Relaxed crystal structures

SiC (R3m), relaxed in r2SCAN+rVV10:
{"group": "R3m", "cell": {"a": 3.075, "c": 67.943}, "sites": [["Si", "3a", 0, 0, 0], ["Si", "3a", 0, 0, 0.0741], ["Si", "3a", 0, 0, 0.1482], ["Si", "3a", 0, 0, 0.2223], ["Si", "3a", 0, 0, 0.2963], ["Si", "3a", 0, 0, 0.4445], ["Si", "3a", 0, 0, 0.5926], ["Si", "3a", 0, 0, 0.7037], ["Si", "3a", 0, 0, 0.8519], ["C", "3a", 0, 0, 0.0278], ["C", "3a", 0, 0, 0.1019], ["C", "3a", 0, 0, 0.1759], ["C", "3a", 0, 0, 0.25], ["C", "3a", 0, 0, 0.3241], ["C", "3a", 0, 0, 0.4723], ["C", "3a", 0, 0, 0.6205], ["C", "3a", 0, 0, 0.7316], ["C", "3a", 0, 0, 0.8797]]}
